Relaxed structures: Pt(111) on TiO2(110) (brookite structure)

The metal film is strained to fit the substrate, and the learned potential PET-MAD placed it. DFT then relaxed the substrate's upper half and the film's two nearest planes, with the rest of the film rigid.

The strained film alone (72 Pt atoms), relaxed in r2SCAN+rVV10:
72
Lattice="0 5.4434 0 -21.0056 0 0 0 0 28.0802" pbc="T T F"
Pt -19.501 0.006 15.445
Pt -14.834 0.307 15.447
Pt -10.167 0.609 15.447
Pt -5.495 0.918 15.448
Pt -0.829 1.217 15.445
Pt -17.167 1.518 15.446
Pt -12.501 1.819 15.445
Pt -7.832 2.122 15.449
Pt -3.162 2.428 15.445
Pt -19.501 2.728 15.446
Pt -14.833 3.029 15.446
Pt -10.167 3.331 15.446
Pt -5.496 3.639 15.447
Pt -0.829 3.938 15.444
Pt -17.167 4.24 15.446
Pt -12.5 4.541 15.447
Pt -7.833 4.843 15.449
Pt -3.162 5.149 15.443
Pt -8.914 0.197 17.847
Pt -4.245 0.5 17.847
Pt -20.584 0.802 17.846
Pt -15.916 1.104 17.847
Pt -11.248 1.406 17.846
Pt -6.579 1.709 17.847
Pt -1.912 2.012 17.846
Pt -18.25 2.314 17.846
Pt -13.582 2.616 17.847
Pt -8.914 2.919 17.846
Pt -4.246 3.222 17.846
Pt -20.584 3.524 17.846
Pt -15.916 3.826 17.846
Pt -11.248 4.128 17.846
Pt -6.579 4.431 17.847
Pt -1.911 4.733 17.846
Pt -18.25 5.036 17.846
Pt -13.582 5.338 17.847
Pt -2.984 0.085 20.21
Pt -19.322 0.387 20.21
Pt -14.654 0.69 20.21
Pt -9.986 0.992 20.21
Pt -5.318 1.295 20.21
Pt -0.65 1.597 20.21
Pt -16.988 1.899 20.21
Pt -12.32 2.202 20.21
Pt -7.652 2.504 20.21
Pt -2.984 2.807 20.21
Pt -19.322 3.109 20.21
Pt -14.654 3.412 20.21
Pt -9.986 3.714 20.21
Pt -5.318 4.016 20.21
Pt -0.65 4.319 20.21
Pt -16.988 4.621 20.21
Pt -12.32 4.924 20.21
Pt -7.652 5.226 20.21
Pt -1.428 0.186 22.477
Pt -17.766 0.488 22.477
Pt -13.098 0.791 22.477
Pt -8.43 1.093 22.477
Pt -3.762 1.395 22.477
Pt -20.1 1.698 22.477
Pt -15.432 2 22.477
Pt -10.764 2.303 22.477
Pt -6.096 2.605 22.477
Pt -1.428 2.907 22.477
Pt -17.766 3.21 22.477
Pt -13.098 3.512 22.477
Pt -8.43 3.815 22.477
Pt -3.762 4.117 22.477
Pt -20.1 4.42 22.477
Pt -15.432 4.722 22.477
Pt -10.764 5.024 22.477
Pt -6.096 5.327 22.477

The substrate's slab alone (64 O and 32 Ti atoms), relaxed in r2SCAN+rVV10:
96
Lattice="0 5.4434 0 -21.0056 0 0 0 0 28.0802" pbc="T T F"
O -16.553 1.974 5.5
O -6.05 1.974 5.5
O -11.488 3.722 5.784
O -0.985 3.722 5.784
O -19.255 4.314 5.97
O -8.752 4.314 5.97
O -19.132 1.864 6.11
O -8.629 1.864 6.11
O -13.744 5.202 6.058
O -3.241 5.202 6.058
Ti -15.301 0.796 6.253
Ti -4.798 0.796 6.253
Ti -17.625 3.183 6.277
Ti -7.122 3.183 6.277
O -10.935 0.993 6.459
O -0.433 0.993 6.459
O -14.132 2.246 6.528
O -3.63 2.246 6.528
O -16.578 4.71 6.454
O -6.075 4.71 6.454
Ti -20.674 2.935 6.616
Ti -10.172 2.935 6.616
Ti -12.193 5.083 6.922
Ti -1.69 5.083 6.922
Ti -19.662 0.308 7.065
Ti -9.16 0.308 7.065
O -20.776 4.433 7.96
O -10.273 4.433 7.96
O -15.548 0.899 8.089
O -5.045 0.899 8.089
O -17.809 3.223 8.161
O -7.306 3.223 8.161
Ti -13.979 2.324 8.275
Ti -3.477 2.324 8.275
O -18.336 0.509 8.415
O -7.833 0.509 8.415
O -12.443 3.429 8.383
O -1.94 3.429 8.383
O -20.382 2.006 8.496
O -9.879 2.006 8.496
O -12.774 0.665 8.569
O -2.271 0.665 8.569
Ti -16.654 4.905 8.569
Ti -6.151 4.905 8.569
O -15.263 3.627 8.73
O -4.761 3.627 8.73
Ti -18.636 2.206 9.537
Ti -8.133 2.206 9.537
Ti -10.89 3.237 9.452
Ti -0.387 3.237 9.452
O -14.261 1.819 10.261
O -3.758 1.819 10.261
Ti -12.87 0.541 10.422
Ti -2.367 0.541 10.422
O -16.748 4.783 10.422
O -6.245 4.783 10.422
O -19.646 3.439 10.493
O -9.143 3.439 10.493
O -17.082 2.021 10.607
O -6.58 2.021 10.607
O -11.188 4.938 10.575
O -0.686 4.938 10.575
Ti -15.543 3.123 10.715
Ti -5.041 3.123 10.715
O -11.716 2.224 10.83
O -1.213 2.224 10.83
O -13.976 4.547 10.902
O -3.473 4.547 10.902
O -19.251 1.013 11.029
O -8.748 1.013 11.029
Ti -20.365 5.139 11.924
Ti -9.863 5.139 11.924
Ti -17.33 0.365 12.069
Ti -6.827 0.365 12.069
Ti -19.35 2.514 12.373
Ti -8.847 2.514 12.373
O -12.945 0.736 12.536
O -2.442 0.736 12.536
O -15.39 3.2 12.464
O -4.887 3.2 12.464
O -18.588 4.453 12.53
O -8.085 4.453 12.53
Ti -11.898 2.263 12.715
Ti -1.395 2.263 12.715
Ti -14.222 4.649 12.739
Ti -3.719 4.649 12.739
O -15.779 0.244 12.934
O -5.277 0.244 12.934
O -20.894 3.583 12.879
O -10.391 3.583 12.879
O -20.771 1.133 13.019
O -10.268 1.133 13.019
O -18.035 1.724 13.206
O -7.532 1.724 13.206
O -12.97 3.471 13.494
O -2.467 3.471 13.494

The strained film alone (72 Pt atoms), relaxed in r2SCAN+rVV10:
72
Lattice="0 5.4434 0 -21.0056 0 0 0 0 28.0802" pbc="T T F"
Pt -12.265 0.291 15.234
Pt -7.597 0.593 15.234
Pt -2.929 0.896 15.234
Pt -19.267 1.198 15.234
Pt -14.599 1.501 15.234
Pt -9.931 1.803 15.234
Pt -5.263 2.106 15.234
Pt -0.596 2.408 15.234
Pt -16.933 2.71 15.234
Pt -12.265 3.013 15.234
Pt -7.597 3.315 15.234
Pt -2.929 3.618 15.234
Pt -19.267 3.92 15.234
Pt -14.599 4.222 15.234
Pt -9.931 4.525 15.234
Pt -5.263 4.827 15.234
Pt -0.596 5.13 15.234
Pt -16.933 5.432 15.234
Pt -6.307 0.272 17.612
Pt -1.639 0.574 17.612
Pt -17.977 0.877 17.612
Pt -13.309 1.179 17.612
Pt -8.641 1.482 17.612
Pt -3.973 1.784 17.612
Pt -20.311 2.086 17.612
Pt -15.643 2.389 17.612
Pt -10.975 2.691 17.612
Pt -6.307 2.994 17.612
Pt -1.639 3.296 17.612
Pt -17.977 3.598 17.612
Pt -13.309 3.901 17.612
Pt -8.641 4.203 17.612
Pt -3.973 4.505 17.612
Pt -20.311 4.808 17.612
Pt -15.643 5.11 17.612
Pt -10.975 5.413 17.612
Pt -0.347 0.223 19.97
Pt -16.685 0.525 19.97
Pt -12.017 0.828 19.97
Pt -7.349 1.13 19.97
Pt -2.681 1.433 19.97
Pt -19.019 1.735 19.97
Pt -14.351 2.038 19.97
Pt -9.683 2.34 19.97
Pt -5.015 2.642 19.97
Pt -0.347 2.945 19.97
Pt -16.685 3.247 19.97
Pt -12.017 3.549 19.97
Pt -7.349 3.852 19.97
Pt -2.681 4.154 19.97
Pt -19.019 4.457 19.97
Pt -14.351 4.759 19.97
Pt -9.683 5.062 19.97
Pt -5.015 5.364 19.97
Pt -3.459 0.021 22.236
Pt -19.797 0.324 22.236
Pt -15.129 0.626 22.236
Pt -10.461 0.929 22.236
Pt -5.793 1.231 22.236
Pt -1.125 1.533 22.236
Pt -17.463 1.836 22.236
Pt -12.795 2.138 22.236
Pt -8.127 2.441 22.236
Pt -3.459 2.743 22.236
Pt -19.797 3.045 22.236
Pt -15.129 3.348 22.236
Pt -10.461 3.65 22.236
Pt -5.793 3.953 22.236
Pt -1.125 4.255 22.236
Pt -17.463 4.558 22.236
Pt -12.795 4.86 22.236
Pt -8.127 5.162 22.236
